Relaxed crystal structures

Lu4Pb2C (I4/mmm), relaxed in r2SCAN:
{"group": "I4/mmm", "cell": {"a": 4.673, "c": 15.619}, "sites": [["Lu", "4c", 0, 0.5, 0], ["Lu", "4e", 0, 0, 0.1562], ["Pb", "4e", 0, 0, 0.3566], ["C", "2a", 0, 0, 0]]}

La2Th2C3 (R-3m), relaxed in r2SCAN:
{"group": "R-3m", "cell": {"a": 3.787, "c": 39.741}, "sites": [["La", "6c", 0, 0, 0.114], ["Th", "6c", 0, 0, 0.3716], ["C", "3a", 0, 0, 0], ["C", "6c", 0, 0, 0.2531]]}
